Relaxed surfaces of ScLuAs2 (P63mc)

Miller indices refer to the conventional cell with roughly a = 3.9 Å, c = 13.2 Å. A slab's termination, or an adsorbate's site, needn't be the most stable one. Unless it was free, the lattice is the bulk crystal's, which may come from another functional.

A (10-10) slab (12 As, 6 Lu and 6 Sc atoms), relaxed in RPBE:
24
Lattice="3.9823 0 0 0 13.3297 0 0 0 26.736" pbc="T T F"
As 1.991 3.226 7.87
Sc 0 1.66 8.914
Lu 0 4.94 8.89
As 1.991 13.29 9.826
As 1.991 6.71 9.903
Lu 0 11.76 11.06
As 0 3.222 11.23
Sc 0 8.078 11.182
As 1.991 9.884 11.997
Sc 1.991 1.539 12.163
Lu 1.991 4.982 12.25
As 0 13.321 13.319
As 0 6.656 13.417
Lu 1.991 11.647 14.486
Sc 1.991 8.204 14.572
As 1.991 3.219 14.739
As 0 9.886 15.506
Sc 0 1.413 15.554
Lu 0 5.096 15.676
As 1.991 0.046 16.833
As 1.991 6.625 16.91
Sc 0 8.324 17.822
Lu 0 11.605 17.846
As 1.991 9.891 18.866

A (10-10) slab with O added as an adsorbate (24 As, 12 Lu, 1 O and 12 Sc atoms), relaxed in RPBE with the first 26 atoms held:
49
Lattice="7.9647 0 0 0 13.3297 0 0 0 26.736" pbc="T T F"
As 1.991 3.226 6.62
As 5.973 3.226 6.62
Lu 0 4.94 7.64
Lu 3.982 4.94 7.64
Sc 0 1.66 7.664
Sc 3.982 1.66 7.664
As 1.991 13.29 8.576
As 5.973 13.29 8.576
As 1.991 6.71 8.653
As 5.973 6.71 8.653
Lu 0 11.76 9.81
Lu 3.982 11.76 9.81
Sc 0 8.078 9.932
Sc 3.982 8.078 9.932
As 0 3.222 9.98
As 3.982 3.222 9.98
As 1.991 9.884 10.747
As 5.973 9.884 10.747
Sc 1.991 1.539 10.913
Sc 5.973 1.539 10.913
Lu 1.991 4.982 11
Lu 5.973 4.982 11
As 0 13.321 12.069
As 3.982 13.321 12.069
As 0 6.656 12.167
As 3.982 6.656 12.167
Lu 1.97 11.674 13.25
Lu 5.995 11.674 13.25
As 2.094 3.195 13.293
As 5.869 3.195 13.292
Sc 1.974 8.19 13.314
Sc 5.991 8.19 13.315
Sc 3.981 1.393 14.305
As 0 9.88 14.28
As 3.982 9.881 14.256
Lu 3.981 5.076 14.399
Sc 7.964 1.677 14.675
Lu -0.001 4.855 14.67
As 2.008 6.639 15.645
As 5.955 6.639 15.646
As 2.026 13.324 15.618
As 5.937 13.324 15.617
O -0.001 3.168 15.808
Sc 3.981 8.293 16.554
Sc 7.964 8.286 16.574
Lu -0.001 11.603 16.615
Lu 3.982 11.585 16.61
As 1.983 9.858 17.644
As 5.98 9.858 17.644

A (10-10) slab with O added as an adsorbate (24 As, 12 Lu, 1 O and 12 Sc atoms), relaxed in RPBE with the first 26 atoms held:
49
Lattice="7.9647 0 0 0 13.3297 0 0 0 26.736" pbc="T T F"
As 1.991 3.226 6.62
As 5.973 3.226 6.62
Lu 0 4.94 7.64
Lu 3.982 4.94 7.64
Sc 0 1.66 7.664
Sc 3.982 1.66 7.664
As 1.991 13.29 8.576
As 5.973 13.29 8.576
As 1.991 6.71 8.653
As 5.973 6.71 8.653
Lu 0 11.76 9.81
Lu 3.982 11.76 9.81
Sc 0 8.078 9.932
Sc 3.982 8.078 9.932
As 0 3.222 9.98
As 3.982 3.222 9.98
As 1.991 9.884 10.747
As 5.973 9.884 10.747
Sc 1.991 1.539 10.913
Sc 5.973 1.539 10.913
Lu 1.991 4.982 11
Lu 5.973 4.982 11
As 0 13.321 12.069
As 3.982 13.321 12.069
As 0 6.656 12.167
As 3.982 6.656 12.167
Lu 1.997 11.65 13.244
Lu 5.988 11.638 13.241
Sc 1.997 8.202 13.326
Sc 5.986 8.207 13.331
As 2.279 3.193 13.434
As 5.864 3.215 13.35
As 0.013 9.882 14.278
As 3.999 9.881 14.266
Sc 4.101 1.322 14.352
Sc 7.918 1.445 14.375
Lu 7.942 5.076 14.473
Lu 4.073 5.177 14.47
O 0.846 3.171 14.826
As 2.031 0.012 15.569
As 2.015 6.644 15.644
As 6.01 0.014 15.661
As 6.01 6.64 15.737
Sc 0.045 8.329 16.606
Sc 3.999 8.332 16.595
Lu 0.055 11.59 16.627
Lu 3.998 11.582 16.62
As 6.005 9.885 17.628
As 2.023 9.877 17.679

A (10-10) slab (24 As, 12 Lu and 12 Sc atoms), relaxed in RPBE with the first 26 atoms held:
48
Lattice="7.9647 0 0 0 13.3297 0 0 0 26.736" pbc="T T F"
As 1.991 3.226 6.62
As 5.973 3.226 6.62
Lu 0 4.94 7.64
Lu 3.982 4.94 7.64
Sc 0 1.66 7.664
Sc 3.982 1.66 7.664
As 1.991 13.29 8.576
As 5.973 13.29 8.576
As 1.991 6.71 8.653
As 5.973 6.71 8.653
Lu 0 11.76 9.81
Lu 3.982 11.76 9.81
Sc 0 8.078 9.932
Sc 3.982 8.078 9.932
As 0 3.222 9.98
As 3.982 3.222 9.98
As 1.991 9.884 10.747
As 5.973 9.884 10.747
Sc 1.991 1.539 10.913
Sc 5.973 1.539 10.913
Lu 1.991 4.982 11
Lu 5.973 4.982 11
As 0 13.321 12.069
As 3.982 13.321 12.069
As 0 6.656 12.167
As 3.982 6.656 12.167
Lu 1.991 11.645 13.235
Lu 5.974 11.645 13.235
Sc 1.991 8.204 13.321
Sc 5.973 8.204 13.322
As 1.99 3.221 13.486
As 5.973 3.221 13.486
Sc 3.981 1.414 14.304
Sc 7.964 1.414 14.305
As 0 9.884 14.26
As 3.982 9.885 14.26
Lu -0.001 5.1 14.426
Lu 3.981 5.099 14.425
As 1.991 0.043 15.581
As 5.972 0.043 15.581
As 1.991 6.628 15.663
As 5.972 6.627 15.663
Sc 3.981 8.326 16.576
Sc 7.964 8.325 16.577
Lu -0.001 11.604 16.596
Lu 3.982 11.605 16.597
As 1.99 9.892 17.621
As 5.973 9.892 17.621
